Relaxed structures from a DFT study of CH3C(CH2)O adsorbed on Mo(110)

They can include metastable forms and reference structures, such as a clean host or a free molecule. Learned potentials proposed many of the starting structures, and made any amorphous part.

A slab (C3H5Mo64O), relaxed in rev-vdW-DF2 with the first 32 atoms held:
73
Lattice="10.9074 0 0 -3.6358 10.2836 0 0 0 25" pbc="T T F"
Mo 0 0 6
Mo 2.727 0 6
Mo 5.454 0 6
Mo 8.181 0 6
Mo -0.909 2.571 6
Mo 1.818 2.571 6
Mo 4.545 2.571 6
Mo 7.272 2.571 6
Mo -1.818 5.142 6
Mo 0.909 5.142 6
Mo 3.636 5.142 6
Mo 6.363 5.142 6
Mo -2.727 7.713 6
Mo 0 7.713 6
Mo 2.727 7.713 6
Mo 5.454 7.713 6
Mo 0.909 1.285 8.226
Mo 3.636 1.285 8.226
Mo 6.363 1.285 8.226
Mo 9.089 1.285 8.226
Mo 0 3.856 8.226
Mo 2.727 3.856 8.226
Mo 5.454 3.856 8.226
Mo 8.181 3.856 8.226
Mo -0.909 6.427 8.226
Mo 1.818 6.427 8.226
Mo 4.545 6.427 8.226
Mo 7.272 6.427 8.226
Mo -1.818 8.998 8.226
Mo 0.909 8.998 8.226
Mo 3.636 8.998 8.226
Mo 6.363 8.998 8.226
Mo 0.003 0.001 10.443
Mo 7.291 2.595 10.425
Mo -0.007 7.689 10.447
Mo 8.176 0.003 10.464
Mo -0.902 2.568 10.466
Mo 1.831 2.562 10.463
Mo 4.553 2.573 10.468
Mo -1.818 5.141 10.463
Mo 0.912 5.137 10.465
Mo 3.632 5.143 10.46
Mo 6.354 5.143 10.469
Mo 2.718 7.714 10.473
Mo 5.438 7.718 10.466
Mo 8.176 7.71 10.466
Mo -0.896 10.28 10.476
Mo 1.812 10.282 10.484
Mo 0.927 1.257 12.604
Mo 6.38 1.319 12.602
Mo 9.132 1.286 12.579
Mo 2.744 3.832 12.593
Mo -0.008 3.862 12.597
Mo 5.438 3.886 12.603
Mo 8.172 3.866 12.587
Mo -0.898 6.404 12.602
Mo 1.807 6.441 12.611
Mo 4.531 6.432 12.608
Mo 7.278 6.412 12.603
Mo 0.899 8.931 12.628
Mo -1.886 8.974 12.573
Mo 6.343 9 12.603
Mo 3.586 1.249 12.696
Mo 3.678 9.002 12.678
O 4.266 0.023 14.299
C 6.675 0.108 14.531
C 5.387 0.76 14.676
H 2.971 9.261 14.664
H 7.465 0.511 15.174
H 4.237 2.337 15.607
C 5.127 1.723 15.804
H 5.986 2.392 15.947
H 4.96 1.159 16.74

A slab (C3H5Mo64O), relaxed in rev-vdW-DF2 with the first 32 atoms held:
73
Lattice="10.9074 0 0 -3.6358 10.2836 0 0 0 25" pbc="T T F"
Mo 0 0 6
Mo 2.727 0 6
Mo 5.454 0 6
Mo 8.181 0 6
Mo -0.909 2.571 6
Mo 1.818 2.571 6
Mo 4.545 2.571 6
Mo 7.272 2.571 6
Mo -1.818 5.142 6
Mo 0.909 5.142 6
Mo 3.636 5.142 6
Mo 6.363 5.142 6
Mo -2.727 7.713 6
Mo 0 7.713 6
Mo 2.727 7.713 6
Mo 5.454 7.713 6
Mo 0.909 1.285 8.226
Mo 3.636 1.285 8.226
Mo 6.363 1.285 8.226
Mo 9.089 1.285 8.226
Mo 0 3.856 8.226
Mo 2.727 3.856 8.226
Mo 5.454 3.856 8.226
Mo 8.181 3.856 8.226
Mo -0.909 6.427 8.226
Mo 1.818 6.427 8.226
Mo 4.545 6.427 8.226
Mo 7.272 6.427 8.226
Mo -1.818 8.998 8.226
Mo 0.909 8.998 8.226
Mo 3.636 8.998 8.226
Mo 6.363 8.998 8.226
Mo 4.529 2.545 10.425
Mo -2.707 7.727 10.446
Mo 4.546 10.28 10.443
Mo 0.002 0.005 10.466
Mo 2.728 0 10.463
Mo 1.815 2.578 10.469
Mo 7.267 2.574 10.464
Mo 9.989 2.584 10.464
Mo 0.907 5.145 10.46
Mo 3.637 5.133 10.469
Mo 6.363 5.148 10.484
Mo 9.086 5.149 10.473
Mo 0.006 7.711 10.465
Mo 2.739 7.703 10.462
Mo 5.462 7.701 10.476
Mo 1.823 10.278 10.466
Mo 6.376 1.246 12.58
Mo 0.925 1.284 12.603
Mo 3.622 1.289 12.586
Mo 9.083 1.302 12.602
Mo 5.428 3.825 12.603
Mo -0.007 3.866 12.607
Mo 2.695 3.861 12.604
Mo -0.926 6.433 12.611
Mo 1.847 6.419 12.593
Mo 7.329 6.458 12.63
Mo -1.794 8.994 12.602
Mo 0.901 9.002 12.597
Mo 3.669 8.989 12.604
Mo 6.364 9.068 12.574
Mo 8.195 3.814 12.675
Mo 4.559 6.489 12.693
O 5.94 6.227 14.295
C 6.68 3.934 14.53
H 7.721 4.383 14.659
C 5.63 4.923 14.679
H 6.573 3.052 15.171
H 3.756 5.465 15.611
C 4.64 4.843 15.81
H 4.309 3.806 15.96
H 5.115 5.201 16.741

A slab (C3H5Mo64O), relaxed in rev-vdW-DF2 with the first 32 atoms held:
73
Lattice="10.9074 0 0 -3.6358 10.2836 0 0 0 25" pbc="T T F"
Mo 0 0 6
Mo 2.727 0 6
Mo 5.454 0 6
Mo 8.181 0 6
Mo -0.909 2.571 6
Mo 1.818 2.571 6
Mo 4.545 2.571 6
Mo 7.272 2.571 6
Mo -1.818 5.142 6
Mo 0.909 5.142 6
Mo 3.636 5.142 6
Mo 6.363 5.142 6
Mo -2.727 7.713 6
Mo 0 7.713 6
Mo 2.727 7.713 6
Mo 5.454 7.713 6
Mo 0.909 1.285 8.226
Mo 3.636 1.285 8.226
Mo 6.363 1.285 8.226
Mo 9.089 1.285 8.226
Mo 0 3.856 8.226
Mo 2.727 3.856 8.226
Mo 5.454 3.856 8.226
Mo 8.181 3.856 8.226
Mo -0.909 6.427 8.226
Mo 1.818 6.427 8.226
Mo 4.545 6.427 8.226
Mo 7.272 6.427 8.226
Mo -1.818 8.998 8.226
Mo 0.909 8.998 8.226
Mo 3.636 8.998 8.226
Mo 6.363 8.998 8.226
Mo 2.743 0.013 10.442
Mo 6.358 5.122 10.443
Mo 8.181 0.002 10.454
Mo -0.909 2.57 10.461
Mo 1.813 2.567 10.465
Mo 4.545 2.571 10.47
Mo 7.271 2.57 10.467
Mo -1.814 5.136 10.472
Mo 0.903 5.143 10.456
Mo 3.639 5.142 10.46
Mo -2.719 7.698 10.462
Mo -0.011 7.714 10.485
Mo 2.733 7.716 10.45
Mo 5.463 7.71 10.467
Mo -3.631 10.279 10.469
Mo 1.82 10.28 10.474
Mo 0.914 1.29 12.602
Mo 3.63 1.306 12.596
Mo 6.365 1.292 12.599
Mo 9.093 1.293 12.604
Mo -0.01 3.881 12.615
Mo 2.736 3.853 12.601
Mo 5.472 3.86 12.601
Mo 8.187 3.861 12.611
Mo 1.863 6.405 12.6
Mo 4.53 6.429 12.589
Mo 7.295 6.432 12.613
Mo 0.941 9.007 12.594
Mo 3.641 8.983 12.609
Mo 6.3 9.028 12.615
Mo -0.797 6.382 12.683
Mo -1.857 9.021 12.667
O -0.902 7.847 14.286
C 7.623 8.007 14.345
H 7.525 6.876 14.592
C -1.985 8.539 14.778
H 6.787 8.533 14.866
H -0.813 9.938 15.893
C -1.755 9.38 15.991
H -2.578 10.094 16.128
H -1.689 8.742 16.891

A slab (C3H5Mo64O), relaxed in rev-vdW-DF2 with the first 32 atoms held:
73
Lattice="10.9074 0 0 -3.6358 10.2836 0 0 0 25" pbc="T T F"
Mo 0 0 6
Mo 2.727 0 6
Mo 5.454 0 6
Mo 8.181 0 6
Mo -0.909 2.571 6
Mo 1.818 2.571 6
Mo 4.545 2.571 6
Mo 7.272 2.571 6
Mo -1.818 5.142 6
Mo 0.909 5.142 6
Mo 3.636 5.142 6
Mo 6.363 5.142 6
Mo -2.727 7.713 6
Mo 0 7.713 6
Mo 2.727 7.713 6
Mo 5.454 7.713 6
Mo 0.909 1.285 8.226
Mo 3.636 1.285 8.226
Mo 6.363 1.285 8.226
Mo 9.089 1.285 8.226
Mo 0 3.856 8.226
Mo 2.727 3.856 8.226
Mo 5.454 3.856 8.226
Mo 8.181 3.856 8.226
Mo -0.909 6.427 8.226
Mo 1.818 6.427 8.226
Mo 4.545 6.427 8.226
Mo 7.272 6.427 8.226
Mo -1.818 8.998 8.226
Mo 0.909 8.998 8.226
Mo 3.636 8.998 8.226
Mo 6.363 8.998 8.226
Mo 0.902 5.144 10.433
Mo 0.001 7.707 10.444
Mo 2.729 7.711 10.446
Mo -0.926 10.267 10.437
Mo 5.457 0.002 10.452
Mo 8.18 0.009 10.457
Mo 10.899 0.002 10.464
Mo -0.905 2.566 10.468
Mo 1.827 2.556 10.493
Mo 4.554 2.578 10.494
Mo 7.269 2.574 10.475
Mo 3.641 5.139 10.473
Mo 6.376 5.14 10.464
Mo 9.088 5.139 10.46
Mo 5.455 7.713 10.469
Mo 8.177 7.709 10.473
Mo 6.419 1.243 12.624
Mo 9.119 1.291 12.614
Mo 0.016 3.868 12.594
Mo 8.141 3.86 12.611
Mo 2.671 3.978 12.614
Mo -0.904 6.408 12.593
Mo 1.821 6.441 12.593
Mo 7.265 6.407 12.607
Mo 4.565 6.47 12.58
Mo -1.828 8.963 12.566
Mo 0.922 8.992 12.59
Mo 3.64 9.011 12.598
Mo 6.372 9.018 12.603
Mo 3.671 1.141 12.658
Mo 0.936 1.354 12.682
Mo 5.47 3.804 12.676
O 3.893 3.367 14.206
C 2.479 1.431 14.601
C 3.796 2.057 14.696
H 1.619 2.151 14.704
H 2.376 0.553 15.247
H 5.773 2.053 15.56
C 4.746 1.75 15.818
H 4.745 0.677 16.046
H 4.443 2.306 16.725

A slab (C3H5Mo64O), relaxed in rev-vdW-DF2 with the first 32 atoms held:
73
Lattice="10.9074 0 0 -3.6358 10.2836 0 0 0 25" pbc="T T F"
Mo 0 0 6
Mo 2.727 0 6
Mo 5.454 0 6
Mo 8.181 0 6
Mo -0.909 2.571 6
Mo 1.818 2.571 6
Mo 4.545 2.571 6
Mo 7.272 2.571 6
Mo -1.818 5.142 6
Mo 0.909 5.142 6
Mo 3.636 5.142 6
Mo 6.363 5.142 6
Mo -2.727 7.713 6
Mo 0 7.713 6
Mo 2.727 7.713 6
Mo 5.454 7.713 6
Mo 0.909 1.285 8.226
Mo 3.636 1.285 8.226
Mo 6.363 1.285 8.226
Mo 9.089 1.285 8.226
Mo 0 3.856 8.226
Mo 2.727 3.856 8.226
Mo 5.454 3.856 8.226
Mo 8.181 3.856 8.226
Mo -0.909 6.427 8.226
Mo 1.818 6.427 8.226
Mo 4.545 6.427 8.226
Mo 7.272 6.427 8.226
Mo -1.818 8.998 8.226
Mo 0.909 8.998 8.226
Mo 3.636 8.998 8.226
Mo 6.363 8.998 8.226
Mo 6.362 5.14 10.447
Mo 0.922 5.161 10.437
Mo -2.724 7.707 10.446
Mo 2.715 0.01 10.471
Mo 5.452 -0.001 10.461
Mo 10.903 0.008 10.48
Mo -0.892 2.56 10.498
Mo 1.833 2.585 10.451
Mo 4.553 2.57 10.452
Mo 7.282 2.562 10.482
Mo -1.809 5.132 10.469
Mo 3.644 5.142 10.466
Mo -0.001 7.715 10.457
Mo 2.727 7.712 10.465
Mo 5.457 7.71 10.468
Mo 4.532 10.276 10.451
Mo 3.623 1.286 12.603
Mo 6.341 1.267 12.608
Mo 0.024 3.818 12.634
Mo 2.754 3.844 12.577
Mo 5.476 3.837 12.614
Mo 8.103 3.929 12.63
Mo -0.904 6.441 12.587
Mo 1.798 6.408 12.59
Mo 4.546 6.419 12.593
Mo 7.296 6.396 12.611
Mo -1.803 8.958 12.592
Mo 0.92 8.985 12.609
Mo 3.613 8.99 12.599
Mo 6.366 8.96 12.562
Mo 9.049 1.214 12.68
Mo 0.938 1.259 12.734
O 9.454 3.027 14.042
C -0.325 1.061 14.572
C -0.223 2.523 14.581
H 9.541 0.697 14.802
H 0.363 0.492 15.212
H 0.37 4.365 15.572
C 0.293 3.287 15.775
H 1.294 2.916 16.037
H -0.381 3.135 16.637
